Relaxed point defects in TiSnO4 (I41md)

Each is one defect in a periodic cell, named by the atoms that it adds and removes. Nearby atoms may have rearranged, and its site needn't be the most stable one. Unless it was free, the lattice is the bulk crystal's, which may come from another functional.

O in place of one Sn atom (O65Sn15Ti16, charge -3, atomic moments summing to 0.9 μB), loosely relaxed in r2SCAN:
96
Lattice="6.6172 -6.6172 6.1766 6.6172 6.6172 6.1766 -6.6172 -6.6172 6.1766" pbc="T T T"
O 1.331 -0.008 1.424
O 0.03 -2.078 3.035
O 3.338 -1.314 3.185
O 3.339 1.31 3.188
O -2.024 -3.27 4.597
O 2.053 -3.289 4.593
O 4.599 -3.318 4.573
Ti 3.312 0.006 4.623
O 4.594 3.321 4.582
Sn 0.016 -3.296 4.653
O 1.429 -0.001 4.908
O -3.268 -5.336 6.124
O 3.26 -5.316 6.105
Sn -3.306 -3.32 6.197
Sn 3.343 -3.297 6.197
O 6.629 -1.958 6.232
O 3.396 -1.282 6.158
Ti 0.249 0.006 6.214
Ti 6.616 0.006 6.201
O 3.385 1.284 6.168
O 6.628 1.971 6.247
Sn 3.338 3.306 6.204
O -0.006 -4.608 6.272
O 6.622 -4.589 6.254
O 0.058 -2.019 6.292
O 6.599 4.603 6.273
Ti 6.594 -6.606 6.472
O 5.247 -6.576 7.642
O 1.253 -6.654 7.653
Sn -3.326 -6.616 7.749
O -1.299 -6.622 7.674
Sn 3.277 -6.602 7.722
Ti -0.008 -3.282 7.743
O 5.376 0.002 7.695
O 7.931 0.03 7.673
Ti 6.614 -3.423 7.792
O -1.987 -3.285 7.808
O 4.598 -3.34 7.83
O 2.002 -3.247 7.782
O 1.336 -0.002 7.754
Sn 3.373 -0.009 7.761
O 4.604 3.328 7.83
Ti 6.63 3.459 7.817
O 0.009 -8.649 9.205
O 0.015 -4.581 9.218
O 6.723 -4.5 9.168
O 0.019 -2.04 9.249
O 6.639 -1.988 9.243
O 3.266 -7.917 9.346
Sn -0.013 -6.608 9.264
O 3.044 -5.259 9.281
Ti 3.259 -3.363 9.254
Ti 9.902 -3.296 9.269
Sn 6.659 0.01 9.297
O 9.917 1.308 9.345
O 6.635 2.01 9.257
Ti 3.32 3.263 9.267
Ti 9.911 3.304 9.267
O 3.322 -1.302 9.363
O 9.907 -1.31 9.353
O 3.343 1.314 9.356
O 5.145 -6.07 10.257
O 4.593 -3.366 10.734
O 2.041 -9.942 10.751
Ti 3.214 -6.676 10.782
O 2.034 -3.279 10.787
Sn 6.628 -3.321 10.801
O 8.666 -3.326 10.782
Ti 3.211 -0.044 10.833
Ti 9.998 0.004 10.82
Sn 0.009 -9.902 10.852
O -1.291 -6.611 10.877
O 1.3 -6.624 10.864
Sn 0.001 -3.331 10.87
O 1.324 0.001 10.883
O 5.322 -0.004 10.905
O 7.925 -0.003 10.931
O 5.265 -7.065 11.138
O 3.191 -7.92 12.332
O 3.363 -5.367 12.271
O 3.359 -1.303 12.302
O 9.895 -1.289 12.296
Ti 6.589 0.014 12.308
O 6.609 -4.647 12.422
Sn 3.342 -3.336 12.361
O 6.603 -2.041 12.436
Sn 3.346 -6.623 13.911
O 5.363 -6.643 13.892
Ti 6.616 -3.307 13.903
O 2.049 -9.935 13.988
O 2.051 -3.311 13.972
O 4.633 -3.33 13.982
O 8.625 -3.332 13.981
O 6.632 -4.578 15.406
Sn 6.59 -6.615 15.521
O 5.273 -6.613 17.077

Ti in place of one O atom (O63Sn16Ti17, charge +2), loosely relaxed in r2SCAN:
96
Lattice="6.6172 -6.6172 6.1766 6.6172 6.6172 6.1766 -6.6172 -6.6172 6.1766" pbc="T T T"
Ti 3.261 -3.323 3.129
O 0.064 -1.948 3.083
O 3.256 -1.311 3.197
Sn 0.622 0.035 3.153
O 3.15 1.223 3.179
O -2.026 -3.314 4.591
O 2.049 -3.287 4.645
O 4.598 -3.342 4.594
O 4.565 3.232 4.577
Sn 0.01 -3.293 4.685
Ti 3.42 -0.06 4.705
O 1.419 -0.164 5.003
O -3.276 -5.353 6.147
O 3.288 -5.382 6.14
O 3.351 1.265 6.147
Ti 6.557 -6.504 6.22
Sn 3.387 -3.373 6.236
Sn -3.289 -3.337 6.211
O 6.572 -1.937 6.199
O 3.486 -1.34 6.206
Ti 6.581 0.197 6.241
Sn 3.335 3.282 6.233
O 0.003 -4.621 6.288
O 6.631 -4.564 6.288
O -0.128 -2.006 6.291
O 6.609 2.06 6.277
O 6.485 4.656 6.293
O -5.235 -6.735 7.464
O 1.254 -6.688 7.649
Ti 6.682 -2.998 7.632
Sn -3.219 -6.684 7.721
Sn 3.244 -6.731 7.712
O -1.243 -6.63 7.686
Ti -0.06 -3.355 7.72
O 1.273 -0.051 7.694
Sn 3.294 0.008 7.749
O 7.885 0.003 7.669
O 5.337 0.055 7.702
O 5.281 -6.375 7.783
O -2.028 -3.379 7.84
O 2.029 -3.282 7.769
Ti 6.612 3.474 7.782
O 4.625 3.321 7.862
O 4.745 -3.536 7.98
O 0.005 -8.646 9.232
O 0.045 -4.584 9.232
O 0.013 -2.036 9.22
O 6.636 -1.943 9.186
O 6.652 2.096 9.232
Sn 0.026 -6.626 9.281
O 3.187 -5.348 9.325
Ti 9.911 -3.318 9.306
Ti 3.044 -3.135 9.342
Sn 0.004 -0.006 9.305
Sn 6.628 0.093 9.309
Ti 3.295 3.28 9.287
O 3.281 -7.933 9.389
Ti 5.118 -5.089 9.378
O 3.303 -1.3 9.352
O 9.919 -1.329 9.354
O 3.283 1.294 9.362
O 9.88 1.302 9.377
O 4.456 -3.479 10.667
Sn 0.007 -9.952 10.79
O 2.037 -9.931 10.8
Sn 6.685 -3.368 10.768
Sn -0.064 -3.26 10.842
O 1.953 -3.251 10.847
O 8.703 -3.302 10.783
Ti 9.943 0.003 10.812
Ti 3.173 -6.726 10.886
O -1.285 -6.563 10.882
O 1.283 -6.609 10.924
O 5.24 -6.341 10.861
O 1.302 0.012 10.919
O 5.309 0.041 10.89
O 7.929 -0.014 10.919
Ti 3.269 0.055 10.865
O 3.324 -7.921 12.339
O 3.233 -5.356 12.337
O 3.411 -1.321 12.256
O 9.99 -1.322 12.283
Ti 6.606 -0.059 12.317
Ti 6.589 -6.623 12.417
Sn 3.327 -3.344 12.406
O 6.566 -2.053 12.355
O 6.642 -4.646 12.543
Sn 3.302 -6.609 13.949
O 5.316 -6.627 13.9
Ti 6.599 -3.325 13.881
O 1.964 -9.938 13.997
O 2 -3.264 13.994
O 4.604 -3.309 14.02
O 8.636 -3.28 13.994
O 6.646 -4.6 15.378
O 5.306 -6.584 17.068

Ti in place of one O atom (O63Sn16Ti17, charge +4), loosely relaxed in r2SCAN:
96
Lattice="6.6172 -6.6172 6.1766 6.6172 6.6172 6.1766 -6.6172 -6.6172 6.1766" pbc="T T T"
O 1.351 -0.015 1.482
O -0.006 -1.97 3.055
O 3.15 1.214 3.138
O 3.392 -1.367 3.201
O 4.602 -3.397 4.616
O -2.048 -3.333 4.61
O 2.056 -3.298 4.636
O 4.563 3.239 4.575
Sn 0.007 -3.225 4.655
Ti 3.43 -0.224 4.738
O 1.394 -0.046 4.83
Ti -0.004 -0.009 6.147
O 3.368 1.213 6.117
Ti -6.555 -6.563 6.233
Ti 0.021 -6.544 6.179
O -3.301 -5.406 6.159
O 3.263 -5.438 6.166
Sn -3.343 -3.393 6.209
Sn 3.374 -3.428 6.222
O 6.539 -1.957 6.219
O 3.424 -1.376 6.223
O 6.622 2.034 6.247
Sn 3.283 3.206 6.204
O 0.014 -4.563 6.27
O 6.621 -4.58 6.325
O -0.083 -1.952 6.275
Ti 6.553 0.208 6.259
O 6.543 4.685 6.283
Ti 6.639 -3.068 7.598
Sn -3.224 -6.796 7.711
Sn 3.224 -6.848 7.68
O 1.252 -6.608 7.679
O -1.265 -6.527 7.689
Ti -0.05 -3.346 7.737
O 1.255 0.007 7.655
O 5.324 0.018 7.716
O 7.885 -0.039 7.677
O -2.031 -3.355 7.81
O 2.017 -3.274 7.764
Sn 3.275 0.03 7.75
O 4.586 3.311 7.831
O 5.249 -6.37 7.862
Ti 6.614 3.543 7.865
O 4.679 -3.566 7.987
O -0.025 -8.654 9.217
O 0.036 -4.563 9.237
O 0.007 -2.037 9.237
O 6.589 -2.026 9.221
O 6.641 2.083 9.248
Sn -0.016 -6.628 9.284
Ti 3.069 -3.107 9.272
O 3.299 -1.298 9.342
O 9.937 -1.335 9.34
Sn -0.014 -0.019 9.288
Sn 6.636 0.086 9.303
Ti 3.347 3.259 9.28
Ti 9.865 3.26 9.284
O 3.261 -7.958 9.38
Sn 7.724 -5.487 9.351
O 3.149 -5.372 9.353
Ti 4.975 -5.275 9.355
O 3.283 1.278 9.38
O 9.87 1.267 9.379
O 4.647 -3.575 10.615
O 8.6 -3.437 10.711
Sn -0.003 -9.945 10.806
O 2.013 -9.938 10.797
O 5.26 -6.372 10.794
O 2.032 -3.286 10.801
Ti 9.989 0.03 10.831
Ti 3.082 -6.822 10.921
O 1.246 -6.671 10.916
O -1.302 -6.581 10.889
Sn -0.025 -3.263 10.871
Sn 6.623 -3.053 10.944
O 7.909 -0.058 10.92
O 5.305 0.006 10.891
Ti 3.343 0.058 10.864
O 1.281 0.005 10.951
O 3.403 -1.379 12.241
O 9.933 -1.395 12.237
O 3.224 -5.403 12.284
O 3.308 -7.966 12.367
O 6.625 -4.544 12.403
Sn 3.344 -3.403 12.384
O 6.55 -1.914 12.552
O 5.324 -6.58 13.848
Sn 3.307 -6.603 13.933
O 1.942 -9.993 14.029
O 4.606 -3.398 14.001
Ti 6.612 -3.383 13.955
O 2.027 -3.273 13.991
O 8.617 -3.334 13.989
O 6.64 -4.618 15.404
Ti 3.407 -9.816 15.468
O 5.298 -6.589 17.089

Ti in place of one O atom (O63Sn16Ti17, charge +6), loosely relaxed in r2SCAN:
96
Lattice="6.6172 -6.6172 6.1766 6.6172 6.6172 6.1766 -6.6172 -6.6172 6.1766" pbc="T T T"
O 1.29 0.068 1.524
O -0.056 -1.971 2.981
Ti 3.341 3.237 3.144
O 3.367 -1.35 3.221
O 3.322 1.299 3.165
O 1.984 -3.291 4.536
O -2.052 -3.329 4.6
Ti 3.33 0.056 4.638
O 4.576 3.289 4.604
Sn -0.061 -3.22 4.664
O 1.316 0.021 4.709
O 4.682 -3.584 4.859
O -3.332 -5.38 6.143
O 3.367 -1.187 6.143
O 3.3 1.293 6.135
Ti -0.075 -6.532 6.249
O 3.155 -5.316 6.161
Ti 4.899 -4.98 6.202
Sn -3.312 -3.345 6.208
Sn 2.975 -3.073 6.223
Ti 0.064 0.029 6.205
O 6.626 4.496 6.249
O 0.018 -4.556 6.271
O 6.665 -2.152 6.286
O 0.084 -1.974 6.286
O 6.654 1.995 6.26
O 5.398 -6.374 7.502
O 4.74 -3.611 7.539
O -1.282 -6.552 7.679
O 1.253 -6.603 7.666
O 1.306 0.016 7.696
O 5.36 0.01 7.66
O 7.902 -0.047 7.709
Sn 3.218 -6.78 7.84
Sn -3.278 -6.658 7.762
O -2.023 -3.297 7.818
Ti -0.098 -3.221 7.757
Sn 3.332 0.041 7.771
Ti 6.516 3.231 7.815
O 4.615 3.264 7.803
O 1.997 -3.272 7.917
Ti 6.742 -3.053 7.935
O -0.082 -8.53 9.111
O -0.003 -4.555 9.18
O 6.62 -4.517 9.21
Sn 0.004 -6.538 9.299
Sn 6.594 -6.543 9.3
O 3.34 -5.368 9.33
O -0.077 -1.974 9.274
O 6.558 -1.946 9.324
O 3.428 -1.348 9.335
O 9.95 -1.334 9.343
Sn 6.576 0.073 9.279
O 6.62 2.069 9.267
Ti 3.277 3.247 9.303
O 3.375 -7.991 9.414
Ti 3.265 -3.382 9.362
O 3.324 1.291 9.394
O 9.932 1.267 9.422
Sn 0.049 -9.663 10.686
Ti 9.679 -0.162 10.725
O 2.01 -9.979 10.792
Sn -0.014 -3.371 10.79
O 2.034 -3.337 10.752
O 4.598 -3.345 10.775
O 8.641 -3.255 10.762
O 1.36 -0.075 10.84
Ti 3.401 -0.045 10.812
O 1.311 -6.673 10.899
Ti 3.357 -6.654 10.883
O -1.278 -6.607 10.923
O 5.334 -6.599 10.92
Sn 6.615 -3.314 10.89
O 5.325 0.035 10.914
O 7.882 -0.028 10.881
O 3.323 -7.921 12.325
O 3.282 -5.347 12.309
O 3.222 -1.313 12.337
O 10.008 -1.251 12.312
Ti 0.356 -0.391 12.348
Ti 0.045 -6.528 12.363
Sn 3.333 -3.333 12.385
Sn 9.9 -3.315 12.387
O 6.657 -4.608 12.473
O 6.581 -1.977 12.459
Sn 3.332 -6.611 13.917
O 5.353 -6.583 13.872
Ti 6.605 -3.293 13.857
O 1.983 -9.967 13.992
O 4.609 -3.353 14.01
O 2.003 -3.344 14.011
O 8.627 -3.251 14.011
O 6.637 -4.499 15.428
Ti 3.236 -3.346 15.367
Sn 6.635 -6.531 15.456
O 5.526 -6.279 17.303

Ti in place of one O atom (O63Sn16Ti17, charge +3, atomic moments summing to 0.9 μB), loosely relaxed in r2SCAN:
96
Lattice="6.6172 -6.6172 6.1766 6.6172 6.6172 6.1766 -6.6172 -6.6172 6.1766" pbc="T T T"
O 1.372 -0.055 1.434
O -0.006 -1.968 3.059
O 3.135 1.208 3.131
O 3.387 -1.355 3.205
Sn 1.1 0.992 3.169
O 4.602 -3.384 4.614
O -2.045 -3.333 4.606
O 2.056 -3.29 4.637
O 4.551 3.24 4.573
Sn 0.006 -3.235 4.655
Ti 3.447 -0.217 4.747
O 1.416 -0.085 4.863
O 3.368 1.221 6.123
Ti 0.017 -6.575 6.162
O -3.292 -5.396 6.158
O 3.258 -5.42 6.151
Sn -3.334 -3.377 6.204
Sn 3.376 -3.421 6.228
O 6.553 -1.948 6.206
O 3.442 -1.377 6.228
Sn 3.273 3.225 6.208
Ti 6.606 -6.569 6.272
O 0.008 -4.576 6.271
O 6.627 -4.572 6.322
O -0.091 -1.968 6.28
Ti 6.575 0.213 6.256
O 6.616 2.039 6.253
O 6.523 4.674 6.283
Ti 6.647 -3.047 7.593
Sn -3.202 -6.791 7.699
Sn 3.245 -6.798 7.708
O -1.248 -6.556 7.693
O 1.258 -6.632 7.668
Ti -0.051 -3.345 7.729
O 1.259 -0.009 7.663
O 5.326 0.019 7.71
O 7.884 -0.032 7.683
O 5.262 -6.38 7.791
O -2.039 -3.358 7.82
O 2.015 -3.283 7.768
Sn 3.278 0.025 7.757
O 4.585 3.308 7.829
Ti 6.606 3.54 7.869
O 4.699 -3.548 7.977
O -0.017 -8.655 9.224
O 0.027 -4.569 9.234
O -0.004 -2.041 9.232
O 6.595 -2.008 9.219
O 6.638 2.079 9.247
Sn 0.011 -6.628 9.283
O 3.165 -5.374 9.333
Ti 3.071 -3.151 9.292
O 3.289 -1.316 9.342
O 9.922 -1.334 9.34
Sn -0.001 -0.017 9.298
Sn 6.622 0.083 9.311
Ti 3.338 3.271 9.277
Ti 9.871 3.258 9.287
O 3.268 -7.964 9.389
Ti 5.073 -5.21 9.368
O 3.285 1.28 9.378
O 9.878 1.274 9.376
O 4.579 -3.515 10.664
O 8.609 -3.411 10.725
Sn 0.001 -9.959 10.802
O 2.016 -9.948 10.793
O 5.26 -6.359 10.844
O 2.001 -3.287 10.812
Ti 9.979 0.02 10.837
Ti 3.134 -6.772 10.894
O -1.289 -6.578 10.886
O 1.269 -6.647 10.918
Sn -0.043 -3.266 10.866
Sn 6.604 -3.122 10.909
O 1.282 0.006 10.946
O 5.298 0.01 10.896
O 7.913 -0.038 10.915
Ti 3.295 0.053 10.858
O 3.394 -1.372 12.24
O 3.309 -7.951 12.35
Ti 6.591 -6.625 12.326
O 3.218 -5.385 12.307
O 9.933 -1.372 12.259
O 6.627 -4.57 12.427
Sn 3.328 -3.388 12.396
O 6.561 -1.946 12.503
Sn 3.309 -6.608 13.933
O 5.328 -6.597 13.861
Ti 6.607 -3.365 13.932
O 1.941 -9.978 14.017
O 4.605 -3.371 14.005
O 2.017 -3.267 14
O 8.614 -3.331 13.994
O 6.628 -4.613 15.389
Ti 3.371 -9.825 15.466
O 5.294 -6.594 17.083

Ti in place of one O atom (O63Sn16Ti17, charge +5, atomic moments summing to 0.7 μB), loosely relaxed in r2SCAN:
96
Lattice="6.6172 -6.6172 6.1766 6.6172 6.6172 6.1766 -6.6172 -6.6172 6.1766" pbc="T T T"
O 1.299 0.042 1.532
O -0.062 -1.961 2.975
Ti 3.323 3.241 3.136
O 3.375 -1.333 3.231
O 3.301 1.304 3.164
O 1.962 -3.269 4.534
O -2.042 -3.316 4.6
Ti 3.337 0.056 4.649
O 4.571 3.287 4.592
Sn -0.058 -3.209 4.662
O 1.311 0.022 4.716
O 4.578 -3.554 4.802
O -3.327 -5.375 6.144
O 3.352 -1.195 6.144
O 3.287 1.303 6.142
O 3.168 -5.298 6.163
Ti 4.988 -4.993 6.181
Sn -3.297 -3.338 6.204
Sn 2.992 -3.102 6.213
Ti 0.064 0.035 6.203
O 6.643 4.503 6.231
Ti -0.066 -6.557 6.252
O 0.014 -4.576 6.273
O 0.063 -1.982 6.299
O 6.658 -2.011 6.28
O 6.656 2.005 6.273
O 5.415 -6.364 7.486
O 4.736 -3.583 7.515
O -1.278 -6.603 7.692
O 1.244 -6.641 7.684
O 1.303 -0.004 7.694
O 5.354 0.033 7.67
O 7.904 -0.019 7.72
Sn -3.276 -6.653 7.765
Sn 3.22 -6.733 7.816
O -2.026 -3.306 7.823
Ti -0.085 -3.258 7.755
Sn 3.328 0.043 7.768
Ti 6.542 3.223 7.81
O 4.623 3.279 7.796
O 1.997 -3.271 7.913
Ti 6.724 -3.046 7.862
O -0.068 -8.614 9.234
O -0.007 -4.6 9.177
O 6.617 -4.516 9.208
Sn -0.002 -6.607 9.319
Sn 6.6 -6.535 9.3
O 3.359 -5.346 9.32
O -0.071 -2.005 9.272
O 6.548 -1.965 9.297
O 3.427 -1.339 9.335
Sn 6.576 0.063 9.283
O 6.611 2.066 9.269
Ti 3.28 3.276 9.287
O 3.383 -7.956 9.393
Ti 3.275 -3.374 9.359
O 9.945 -1.326 9.351
O 3.324 1.303 9.391
O 9.93 1.272 9.415
O 2.034 -3.34 10.745
Ti 9.698 -0.137 10.733
O 2.047 -9.933 10.777
Sn 0.047 -9.833 10.8
Sn -0.016 -3.402 10.787
O 4.59 -3.329 10.786
O 8.638 -3.254 10.764
O 1.357 -0.064 10.822
Ti 3.401 -0.03 10.802
O -1.292 -6.564 10.931
O 1.323 -6.618 10.904
Ti 3.357 -6.649 10.88
O 5.332 -6.595 10.917
Sn 6.611 -3.327 10.885
O 5.322 0.023 10.919
O 7.884 -0.032 10.887
O 3.318 -7.91 12.321
O 3.296 -5.337 12.312
O 3.203 -1.301 12.332
O 10.003 -1.245 12.314
Ti 0.376 -0.383 12.338
Ti 0.047 -6.562 12.364
Sn 3.317 -3.323 12.395
Sn 9.907 -3.303 12.385
O 6.65 -4.608 12.489
O 6.589 -1.988 12.459
Sn 3.327 -6.604 13.918
O 5.342 -6.605 13.865
Ti 6.602 -3.283 13.901
O 1.976 -9.947 13.966
O 2.011 -3.337 14.033
O 4.608 -3.323 14.011
O 8.632 -3.239 14.011
Sn 6.617 -6.572 15.445
O 6.641 -4.548 15.4
Ti 3.274 -3.332 15.405
O 5.477 -6.338 17.268

Sn in place of one O atom (O63Sn17Ti16, charge +2), loosely relaxed in r2SCAN:
96
Lattice="6.6172 -6.6172 6.1766 6.6172 6.6172 6.1766 -6.6172 -6.6172 6.1766" pbc="T T T"
Ti -3.343 -3.342 3.122
O -0.058 -2.17 3.069
O 2.983 -1.235 3.163
Sn 0.967 -0.495 3.177
O 3.274 1.265 3.187
O -2.074 -3.292 4.614
O 1.984 -3.28 4.629
O 4.545 -3.256 4.559
O 4.541 3.298 4.597
Sn -0.055 -3.409 4.705
Ti 3.471 0.094 4.76
O 1.455 -0.002 5.104
O -3.241 -5.332 6.108
O 3.287 -5.334 6.127
Ti 6.592 -6.548 6.218
Sn 3.318 -3.311 6.214
O 3.437 -1.289 6.175
Ti 6.641 0.123 6.233
O 3.422 1.314 6.187
O 6.58 2.006 6.241
O -0.033 -4.641 6.325
O 6.584 -4.545 6.279
O -0.067 -2.034 6.285
O 6.543 4.614 6.287
O -5.211 -6.62 7.398
O 5.295 -6.506 7.626
Ti 6.618 -3.032 7.596
Sn 3.264 -6.664 7.72
Sn -3.184 -6.604 7.692
O -1.227 -6.648 7.709
O 1.287 -6.588 7.682
Ti -0.068 -3.28 7.741
O 1.285 -0.002 7.742
O 5.348 -0.015 7.682
O 7.889 -0.019 7.682
Ti 6.537 3.32 7.722
O -2.061 -3.324 7.837
O 2.009 -3.294 7.821
Sn 3.298 0 7.764
O 4.581 3.321 7.83
O 4.666 -3.346 7.862
O 0.014 -8.625 9.233
O -0.017 -4.576 9.237
O -0.019 -2.03 9.224
O 6.633 -2.007 9.21
O 6.591 1.999 9.238
Sn 0.055 -6.603 9.288
O 3.511 -5.315 9.334
Sn 5.61 -5.304 9.337
Ti 9.899 -3.289 9.305
Ti 3.172 -3.183 9.306
Sn 6.607 0.017 9.311
Ti 9.841 3.25 9.286
O 3.277 -7.903 9.379
O 3.317 -1.303 9.36
O 9.883 -1.311 9.366
O 3.329 1.306 9.363
O 9.862 1.322 9.372
Sn -0.04 -9.941 10.785
O 1.997 -9.936 10.784
O 8.616 -3.366 10.776
Sn -0.052 -3.277 10.829
O 1.986 -3.316 10.777
O 4.532 -3.297 10.78
Ti 3.254 0.016 10.842
Ti 9.956 0.009 10.832
Ti 3.253 -6.742 10.907
O -1.27 -6.613 10.878
O 1.326 -6.56 10.907
Sn 6.596 -3.203 10.879
O 1.316 0.021 10.871
O 5.319 -0.015 10.917
O 7.921 -0.007 10.914
O 5.249 -6.544 11.03
O 0.002 -8.551 12.346
O 3.252 -5.339 12.346
O 3.353 -1.291 12.28
O 9.921 -1.285 12.293
Ti 6.624 0.006 12.333
Sn 3.261 -9.953 12.398
O 3.265 -7.927 12.362
Ti 6.588 -6.6 12.412
Sn 3.286 -3.319 12.405
Sn 9.887 -3.288 12.401
O 6.566 -4.582 12.508
O 6.625 -1.973 12.474
O 5.313 -6.628 13.918
Ti 6.576 -3.311 13.923
O 1.922 -9.971 14.019
Sn 3.308 -6.599 13.951
O 1.951 -3.3 13.988
O 8.606 -3.307 14.009
O 4.56 -3.243 14.047
O 6.584 -4.583 15.379
Sn 6.614 -6.612 15.481
O 5.287 -6.592 17.047

Sn in place of one O atom (O63Sn17Ti16, charge +4), loosely relaxed in r2SCAN:
96
Lattice="6.6172 -6.6172 6.1766 6.6172 6.6172 6.1766 -6.6172 -6.6172 6.1766" pbc="T T T"
O 1.291 0.04 1.531
O -0.038 -1.993 3
Ti -3.309 -3.319 3.098
O 3.341 -1.324 3.207
O 3.319 1.304 3.168
Ti 3.371 3.235 3.152
O 1.965 -3.308 4.545
O -2.046 -3.301 4.599
Ti 3.295 0.006 4.648
O 4.586 3.297 4.612
O 4.578 -3.38 4.734
Sn -0.05 -3.234 4.672
O 1.291 0.038 4.701
O -3.327 -5.356 6.142
O 3.255 -1.217 6.141
O 3.303 1.281 6.141
Ti -0.002 -6.574 6.236
O 3.36 -5.292 6.2
Sn -3.31 -3.319 6.201
Sn 3.021 -3.172 6.221
Ti 0.037 0.013 6.207
Ti 6.613 0.066 6.185
Sn 5.363 -4.909 6.27
O 0.005 -4.571 6.276
O 0.043 -1.974 6.289
O 6.659 -2.016 6.272
O 6.621 1.985 6.27
O 5.357 -6.578 7.588
O -1.27 -6.601 7.661
O 1.269 -6.583 7.678
O 4.6 -3.374 7.668
Ti -0.06 -3.251 7.75
O 1.271 0.026 7.71
O 5.35 -0.009 7.687
O 7.892 -0.023 7.718
Sn 3.257 -6.709 7.792
Sn -3.27 -6.636 7.758
O -2.036 -3.297 7.819
Sn 3.307 0.022 7.768
Ti 6.58 3.221 7.824
O 4.614 3.298 7.803
O 1.95 -3.276 7.908
Ti 6.763 -3.009 7.874
O -0.038 -8.568 9.143
O -0.051 -4.593 9.179
O 6.573 -4.517 9.167
Sn -0.008 -6.579 9.296
Sn 6.578 -6.559 9.296
O 3.357 -5.334 9.337
Ti 3.33 -3.349 9.307
O -0.071 -2.01 9.258
O 6.595 -1.955 9.334
Sn 6.608 0.063 9.307
O 6.576 2.052 9.272
O 3.324 -7.953 9.386
O 3.391 -1.319 9.356
O 9.937 -1.32 9.36
O 3.343 1.306 9.384
O 9.974 1.283 9.403
Sn 0.052 -9.716 10.736
O 2.033 -3.341 10.732
O 2.028 -9.952 10.778
Sn 0.006 -3.401 10.782
O 4.586 -3.305 10.793
O 8.636 -3.309 10.755
Ti 9.82 -0.127 10.764
O 1.346 -0.028 10.81
Ti 3.412 0.002 10.798
O -1.306 -6.618 10.92
O 1.297 -6.622 10.896
Ti 3.323 -6.621 10.856
O 5.315 -6.603 10.918
Sn 6.608 -3.34 10.873
O 5.33 0.011 10.928
O 7.939 0.034 10.904
O 3.296 -7.9 12.313
O 3.281 -5.333 12.309
O 3.148 -1.284 12.33
O 9.915 -1.286 12.317
Ti 0.411 -0.43 12.32
Sn 3.28 -3.313 12.384
Sn 9.891 -3.326 12.39
O 0.076 -2.16 12.419
O 6.629 -4.614 12.472
O 6.626 -1.993 12.453
O 5.324 -6.603 13.847
Sn 3.306 -6.605 13.915
Ti 6.607 -3.314 13.876
O 1.98 -9.926 13.98
O 1.992 -3.363 14.036
O 4.593 -3.304 13.991
O 8.612 -3.304 14.019
O 6.573 -4.53 15.431
Ti 3.314 -3.348 15.429
Sn 6.564 -6.573 15.46
O 5.381 -6.581 17.208

Sn in place of one O atom (O63Sn17Ti16, charge +6), loosely relaxed in r2SCAN:
96
Lattice="6.6172 -6.6172 6.1766 6.6172 6.6172 6.1766 -6.6172 -6.6172 6.1766" pbc="T T T"
O 1.232 0.216 1.469
O -0.009 -1.982 2.989
O 3.322 -1.342 3.195
O 3.328 1.314 3.191
Ti 3.32 3.262 3.153
O 2.006 -3.318 4.544
O -2.045 -3.298 4.601
Ti 3.346 0.014 4.646
O 4.548 3.309 4.62
Sn -0.039 -3.222 4.669
O 1.281 0.033 4.685
O 4.758 -3.605 4.887
O -3.317 -5.367 6.122
O 3.3 -1.254 6.106
O 3.298 1.274 6.127
O 3.202 -5.352 6.178
Sn 3.067 -3.193 6.218
Ti 0.076 0.036 6.171
Ti -0.073 -6.506 6.26
Sn 5.172 -5.123 6.304
O -0.002 -4.565 6.268
O 0.047 -1.969 6.28
O 6.617 1.976 6.273
O 6.68 4.469 6.255
O 4.788 -3.552 7.557
O 5.356 -0.054 7.63
O -1.319 -6.587 7.66
O 1.207 -6.582 7.683
O 5.219 -6.529 7.72
O 1.303 0.02 7.661
Sn 3.328 -0.014 7.726
O 7.897 -0.02 7.727
Sn -3.3 -6.595 7.792
O -2.031 -3.278 7.824
Ti -0.097 -3.174 7.763
Ti 6.487 3.24 7.816
O 4.601 3.332 7.786
Sn 3.162 -6.746 7.853
O 1.999 -3.254 7.895
Ti 6.761 -3.009 7.947
O -0.073 -8.522 9.101
O -0.036 -4.555 9.172
O 6.594 -4.505 9.198
Ti 9.841 3.243 9.204
Ti 3.29 -9.895 9.288
Sn 6.558 -6.552 9.284
Sn -0.049 -6.535 9.303
O -0.082 -1.979 9.278
O 3.493 -1.367 9.29
Sn 6.536 0.08 9.263
O 3.461 1.312 9.312
O 6.563 2.068 9.27
O 3.28 -7.975 9.439
O 3.267 -5.325 9.381
Ti 3.217 -3.313 9.373
O 6.598 -1.93 9.353
O 9.908 -1.326 9.37
O 9.995 1.26 9.451
O 1.554 -0.077 10.569
Sn 0.08 -9.642 10.678
Ti 3.465 0.119 10.721
O 2.022 -10.05 10.788
Sn -0.063 -3.404 10.8
O 1.991 -3.29 10.765
O 4.56 -3.285 10.818
O 8.61 -3.287 10.759
Ti 9.606 -0.153 10.778
O -1.307 -6.642 10.927
O 1.275 -6.649 10.887
Ti 3.355 -6.573 10.887
O 5.299 -6.595 10.914
Sn 6.579 -3.323 10.893
O 5.333 -0.024 10.93
O 7.838 0.032 10.868
Ti 0.905 -0.608 12.203
O 3.275 -7.891 12.331
O 3.255 -5.328 12.338
O 9.916 -1.264 12.313
Sn 3.314 -9.916 12.384
Ti 0.088 -6.55 12.37
Sn 3.288 -3.311 12.401
Sn 9.856 -3.329 12.388
O 2.889 -1.265 12.379
O 0.116 -8.74 12.459
O 6.62 -4.614 12.474
O 6.614 -1.981 12.461
Sn 3.334 -6.615 13.94
O 5.345 -6.6 13.861
Ti 6.578 -3.285 13.851
O 1.989 -9.98 13.989
O 1.988 -3.405 14.042
O 4.588 -3.293 13.986
O 8.613 -3.283 14.03
Sn 6.627 -6.518 15.418
O 6.599 -4.494 15.422
O 5.851 -6.465 17.402
